Relaxed structures: In0.1875Al0.125Ga0.6875As/In0.3125Ga0.6875As0.0625P0.9375 on GaAs(001)

Each layer is strained to the substrate's lattice, and an alloy is one quasirandom cell.

Bulk In0.3125Ga0.6875As0.0625P0.9375, strained in its (001) plane (1 As, 11 Ga, 5 In and 15 P atoms), relaxed in r2SCAN+rVV10:
32
Lattice="7.9917 0 0 0 7.9917 0 0 0 11.0592" pbc="T T T"
In 0.018 4.011 0.618
Ga 3.974 4.014 0.623
Ga 0.023 7.973 0.617
Ga 3.971 7.974 0.62
P 6.006 7.989 1.873
P 5.894 3.994 1.983
P 1.982 7.901 1.963
P 2.092 4.098 2.075
In 1.995 1.963 3.442
Ga 2 6.043 3.447
In 6.004 1.959 3.454
In 6.001 6.028 3.455
P 3.898 6.115 4.85
P 3.994 1.882 4.941
P 0.104 6 4.915
P 0.012 1.995 5.004
Ga 0.063 4.012 6.276
In 3.939 4.019 6.26
Ga 0.021 7.977 6.295
Ga 3.977 7.974 6.293
P 2.012 7.989 7.63
P 5.98 7.973 7.605
P 1.909 3.996 7.742
As 6.083 4.004 7.711
Ga 5.989 1.918 9.019
Ga 1.995 1.959 8.989
Ga 1.996 6.029 8.986
Ga 5.989 6.065 9.016
P 0.017 1.884 10.296
P 3.985 6.001 10.328
P 0.005 6.105 10.271
P 3.97 1.99 10.353

A superlattice of the two layers (2 Al, 25 As, 32 Ga, 14 In and 23 P atoms), relaxed in r2SCAN:
96
Lattice="7.9917 0 0 0 7.9917 0 0 0 34.0275" pbc="T T T"
Ga 0.021 4.019 0.741
Ga 3.973 4.019 0.804
In 0.025 7.963 0.777
In 3.973 7.963 0.853
As 1.968 4.004 2.228
As 6.02 4.03 2.183
As 6.017 7.976 2.405
As 1.975 7.99 2.454
Ga 1.969 2.061 3.722
Ga 6.02 2.062 3.674
Ga 1.968 5.936 3.733
Ga 6.019 5.94 3.718
As 4.006 2.106 5.057
As 3.998 5.893 5.076
As 7.978 2.012 5.159
As 7.984 5.983 5.176
In 3.997 0.007 6.578
Al 7.986 0.003 6.591
Ga 3.999 3.996 6.566
Ga 7.987 3.995 6.571
As 1.995 3.986 7.965
As 5.995 3.996 7.97
As 1.899 -0.001 8.108
As 6.086 0.002 8.113
Al 1.976 2.045 9.439
Ga 6.012 2.054 9.443
Ga 1.977 5.934 9.438
Ga 6.011 5.939 9.441
As 3.992 2.107 10.804
As 3.996 5.894 10.814
As 0.001 2.113 10.864
As 7.988 5.885 10.871
In 4.001 0.009 12.301
Ga 3.999 3.994 12.341
In 7.984 0.007 12.367
Ga 7.986 3.995 12.395
As 2.014 3.994 13.792
As 5.975 3.988 13.809
As 2.029 0.007 13.934
As 5.959 0.017 13.956
Ga 2.026 2.027 15.266
Ga 5.961 2.031 15.311
Ga 2.027 5.969 15.25
Ga 5.962 5.969 15.258
As 0.02 1.949 16.638
As 0.002 6.039 16.587
As 3.991 5.964 16.706
As 3.968 2.033 16.755
Ga 0.018 7.965 18.054
Ga 3.98 7.971 18.112
In 0.023 4.018 18.174
Ga 3.97 4.023 18.189
P 1.973 7.893 19.431
P 6.021 7.986 19.351
P 5.897 3.998 19.523
P 2.09 4.102 19.62
In 1.992 1.943 20.935
In 6.011 1.945 20.953
In 6.009 6.044 20.962
Ga 1.997 6.056 20.952
P 3.899 6.126 22.344
P 3.994 1.877 22.428
P 0.107 6.008 22.415
P 0.015 1.992 22.498
In 3.943 4.019 23.743
Ga 0.066 4.013 23.764
Ga 0.024 7.98 23.784
Ga 3.979 7.978 23.784
P 2.012 7.99 25.104
P 5.985 7.975 25.079
P 1.909 3.996 25.227
As 6.087 4.005 25.198
Ga 1.994 1.949 26.46
Ga 5.996 1.906 26.492
Ga 1.993 6.039 26.457
Ga 5.997 6.078 26.489
P 0.009 6.126 27.749
P 0.02 1.859 27.773
P 3.972 1.972 27.804
P 3.986 6.014 27.778
In 0.018 4.006 29.1
Ga 3.978 4.01 29.083
Ga 3.972 7.97 29.149
Ga 0.029 7.971 29.194
P 5.885 3.992 30.427
P 5.983 7.988 30.435
P 2.105 4.084 30.513
P 2.015 7.896 30.539
Ga 2.035 5.963 31.942
In 2.031 2.016 31.953
In 5.962 2.012 31.952
In 5.967 5.973 31.952
P 0.105 5.899 33.328
P 0.001 2.089 33.432
P 3.897 5.913 33.405
P 3.995 2.079 33.51
